Relaxed structures from a DFT study of a free-standing (101) film of 6 cation layers cut from rutile (P42/mnm) GeO2; 2×1 cell, with 5 H2O taken up on each face per 46 Å² cell

They can include metastable forms, forms that only their symmetry keeps from distorting, and reference structures, such as a clean host or a free molecule. Many lattices were held, and may come from another functional. Learned potentials proposed many of the starting structures, and made any amorphous part.

A film (24 Ge, 20 H and 58 O atoms), relaxed in r2SCAN+rVV10:
102
Lattice="8.8083 0 0 0 5.2593 0 0 0 33.2" pbc="T T F"
O 2.438 1.404 7.013
H 3.333 1.61 7.305
H 1.893 2.092 7.433
H 1.715 0.465 8.277
H 5.918 0.85 8.516
H 5.166 3.539 8.557
H 0.791 3.656 8.69
O 1.215 0.018 9.002
O 5.639 0.044 8.979
O 0.958 2.727 8.969
O 5.365 2.675 8.955
H 4.28 0.544 9.427
H 8.682 0.603 9.35
H 2.351 3.165 9.44
H 6.782 3.182 9.4
O 7.926 1.104 9.83
O 3.107 3.718 9.849
O 3.525 1.086 9.854
O 7.507 3.727 9.852
Ge 0.037 2.573 10.567
Ge 4.443 2.578 10.569
Ge 2.186 5.209 10.574
Ge 6.605 5.209 10.57
O 1.37 1.479 11.315
O 5.78 1.483 11.308
O 0.854 4.11 11.319
O 5.26 4.114 11.309
O 3.053 0.016 12.257
O 7.461 0.02 12.252
O 3.579 2.645 12.254
O 7.98 2.645 12.253
Ge 2.22 1.53 12.992
Ge 6.625 1.532 12.99
Ge 0.006 4.158 12.99
Ge 4.409 4.16 12.988
O 0.859 0.411 13.721
O 5.264 0.411 13.717
O 1.366 3.04 13.721
O 5.77 3.041 13.718
O 3.066 1.599 14.665
O 7.469 1.599 14.664
O 3.566 4.228 14.664
O 7.968 4.229 14.664
Ge 0.012 0.477 15.395
Ge 4.417 0.477 15.395
Ge 2.212 3.107 15.396
Ge 6.615 3.107 15.395
O 0.863 1.983 16.13
O 5.268 1.983 16.129
O 1.361 4.612 16.129
O 5.766 4.613 16.129
O 3.564 0.543 17.068
O 7.968 0.543 17.069
O 3.066 3.173 17.069
O 7.47 3.173 17.069
Ge 0.009 2.049 17.804
Ge 4.414 2.048 17.803
Ge 2.214 4.679 17.802
Ge 6.62 4.678 17.803
O 1.362 0.927 18.533
O 5.768 0.927 18.534
O 0.863 3.556 18.534
O 5.269 3.556 18.534
O 3.569 2.115 19.477
O 7.973 2.114 19.481
O 3.063 4.745 19.477
O 7.467 4.743 19.48
Ge 2.209 0.996 20.206
Ge 6.613 0.994 20.209
Ge 0.019 3.624 20.21
Ge 4.423 3.626 20.207
O 1.378 2.51 20.941
O 5.778 2.506 20.946
O 0.852 5.14 20.943
O 5.259 5.139 20.943
O 3.062 1.046 21.882
O 7.46 1.043 21.889
O 3.578 3.676 21.878
O 7.981 3.672 21.888
Ge 2.248 2.576 22.623
Ge 6.636 2.576 22.627
Ge 4.397 5.213 22.629
Ge 8.799 5.208 22.628
O 0.91 1.439 23.344
O 1.327 4.067 23.348
O 5.735 4.059 23.344
O 5.316 1.422 23.367
H 4.56 1.923 23.847
H 0.155 1.982 23.772
H 2.083 4.62 23.757
H 6.461 4.602 23.797
O 3.22 2.509 24.195
O 7.603 2.48 24.219
O 3.478 5.057 24.228
O 7.877 5.109 24.242
H 3.645 4.128 24.505
H 8.077 4.245 24.64
H 7.327 1.673 24.68
H 2.722 2.061 24.921
H 2.558 0.432 25.757
H 1.117 0.908 25.905
O 2.015 1.115 26.187

A film (24 Ge, 20 H and 58 O atoms), relaxed in r2SCAN+rVV10:
102
Lattice="8.8083 0 0 0 5.2593 0 0 0 33.2" pbc="T T F"
O 2.289 1.413 6.983
H 3.209 1.669 7.1
H 1.787 2.09 7.471
H 1.704 0.463 8.297
H 5.588 1.838 8.646
H 5.504 4.489 8.606
H 0.796 3.675 8.726
O 1.209 0.026 9.032
O 5.64 0.111 8.999
O 0.959 2.742 8.997
O 5.382 2.73 8.986
H 4.263 0.559 9.447
H 8.661 0.626 9.371
H 6.779 3.21 9.431
H 2.37 3.185 9.458
O 3.513 1.11 9.868
O 7.919 1.127 9.864
O 3.117 3.738 9.877
O 7.516 3.754 9.871
Ge 0.04 2.585 10.594
Ge 4.441 2.59 10.594
Ge 2.183 5.221 10.6
Ge 6.606 5.222 10.593
O 1.368 1.486 11.345
O 5.768 1.473 11.338
O 0.858 4.116 11.35
O 5.27 4.104 11.341
O 3.059 0.026 12.278
O 7.464 0.027 12.278
O 3.575 2.652 12.279
O 7.974 2.655 12.275
Ge 2.221 1.535 13.019
Ge 6.625 1.534 13.016
Ge 0.005 4.164 13.018
Ge 4.41 4.162 13.014
O 0.863 0.412 13.748
O 5.267 0.411 13.745
O 1.364 3.042 13.749
O 5.768 3.04 13.746
O 3.068 1.603 14.691
O 7.472 1.603 14.689
O 3.564 4.232 14.689
O 7.967 4.233 14.69
Ge 0.014 0.48 15.422
Ge 4.418 0.478 15.421
Ge 2.212 3.109 15.422
Ge 6.616 3.108 15.422
O 0.865 1.984 16.157
O 5.27 1.983 16.156
O 1.361 4.613 16.157
O 5.766 4.612 16.156
O 3.564 0.544 17.094
O 7.968 0.545 17.095
O 3.068 3.175 17.095
O 7.471 3.174 17.095
Ge 0.01 2.05 17.83
Ge 4.415 2.049 17.829
Ge 2.215 4.679 17.829
Ge 6.62 4.679 17.829
O 1.363 0.926 18.56
O 5.768 0.926 18.561
O 0.865 3.556 18.561
O 5.27 3.555 18.561
O 3.57 2.115 19.503
O 7.973 2.114 19.507
O 3.064 4.745 19.503
O 7.469 4.743 19.506
Ge 2.21 0.994 20.233
Ge 6.614 0.992 20.235
Ge 0.021 3.623 20.236
Ge 4.425 3.625 20.234
O 1.379 2.508 20.968
O 5.779 2.504 20.973
O 0.854 5.138 20.97
O 5.26 5.137 20.97
O 3.063 1.044 21.909
O 7.462 1.041 21.916
O 3.579 3.674 21.905
O 7.982 3.669 21.915
Ge 2.249 2.573 22.65
Ge 6.638 2.573 22.654
Ge 4.399 5.21 22.657
Ge 8.8 5.205 22.655
O 0.911 1.436 23.371
O 5.318 1.419 23.394
O 1.328 4.064 23.375
O 5.736 4.056 23.371
H 0.156 1.978 23.799
H 2.083 4.617 23.784
H 6.462 4.599 23.824
H 4.561 1.921 23.874
O 3.221 2.506 24.222
O 7.604 2.478 24.246
O 3.479 5.054 24.255
O 7.878 5.107 24.27
H 3.645 4.125 24.532
H 7.328 1.671 24.707
H 8.078 4.242 24.668
H 2.724 2.058 24.948
H 2.561 0.43 25.787
H 1.121 0.906 25.941
O 2.02 1.114 26.217

A film (24 Ge, 20 H and 58 O atoms), relaxed in r2SCAN+rVV10:
102
Lattice="8.8083 0 0 0 5.2593 0 0 0 33.3" pbc="T T F"
O 2.22 1.405 6.989
H 3.143 1.667 7.059
H 1.735 2.082 7.494
H 1.681 0.458 8.321
H 5.49 4.486 8.636
H 5.57 1.836 8.671
H 0.782 3.673 8.755
O 5.627 0.108 9.027
O 0.944 2.739 9.025
O 5.369 2.728 9.014
O 1.193 0.022 9.06
H 8.648 0.622 9.4
H 4.249 0.557 9.473
H 2.358 3.182 9.484
H 6.766 3.206 9.46
O 3.498 1.108 9.893
O 7.906 1.124 9.892
O 3.103 3.735 9.905
O 7.502 3.75 9.899
Ge 0.026 2.581 10.623
Ge 4.427 2.587 10.621
Ge 2.169 5.218 10.628
Ge 6.593 5.22 10.621
O 1.355 1.484 11.372
O 5.755 1.47 11.366
O 0.845 4.113 11.377
O 5.258 4.101 11.368
O 3.047 0.023 12.305
O 7.452 0.025 12.306
O 3.563 2.649 12.307
O 7.962 2.653 12.304
Ge 2.21 1.532 13.047
Ge 6.613 1.531 13.044
Ge 4.399 4.16 13.042
Ge 8.802 4.162 13.046
O 0.851 0.411 13.777
O 5.256 0.409 13.774
O 1.352 3.04 13.777
O 5.757 3.039 13.775
O 3.057 1.602 14.719
O 7.461 1.602 14.718
O 3.552 4.231 14.717
O 7.955 4.232 14.718
Ge 4.407 0.477 15.449
Ge 0.003 0.479 15.451
Ge 2.202 3.108 15.45
Ge 6.606 3.107 15.45
O 0.855 1.983 16.186
O 5.259 1.982 16.185
O 1.35 4.612 16.186
O 5.754 4.612 16.185
O 3.553 0.545 17.122
O 7.956 0.546 17.124
O 3.057 3.175 17.123
O 7.461 3.175 17.124
Ge 4.404 2.049 17.857
Ge 0 2.051 17.859
Ge 2.205 4.679 17.858
Ge 6.61 4.68 17.858
O 1.351 0.926 18.589
O 5.755 0.926 18.59
O 0.855 3.556 18.592
O 5.26 3.555 18.59
O 3.556 2.117 19.531
O 7.96 2.118 19.535
O 3.055 4.747 19.531
O 7.459 4.748 19.534
Ge 2.198 0.995 20.261
Ge 6.603 0.996 20.264
Ge 0.008 3.626 20.267
Ge 4.414 3.625 20.262
O 1.361 2.504 21.003
O 5.765 2.503 21.002
O 0.845 5.138 21.001
O 5.254 5.134 21.004
O 3.053 1.044 21.935
O 7.461 1.057 21.942
O 3.563 3.674 21.931
O 7.959 3.686 21.94
Ge 2.239 2.569 22.68
Ge 6.624 2.567 22.687
Ge 4.383 5.206 22.685
Ge 8.79 5.2 22.687
O 0.91 1.42 23.414
O 5.311 1.404 23.416
O 5.715 4.036 23.408
O 1.306 4.052 23.403
H 0.159 1.97 23.834
H 2.052 4.605 23.822
H 6.451 4.58 23.848
H 4.568 1.905 23.908
O 3.214 2.504 24.248
O 7.59 2.419 24.28
O 3.465 5.047 24.282
O 7.848 5.058 24.293
H 7.646 0.69 24.636
H 3.627 4.113 24.552
H 7.726 3.3 24.673
H 2.725 2.066 24.985
H 2.665 0.439 25.809
H 1.252 0.853 26.227
O 2.174 1.115 26.311
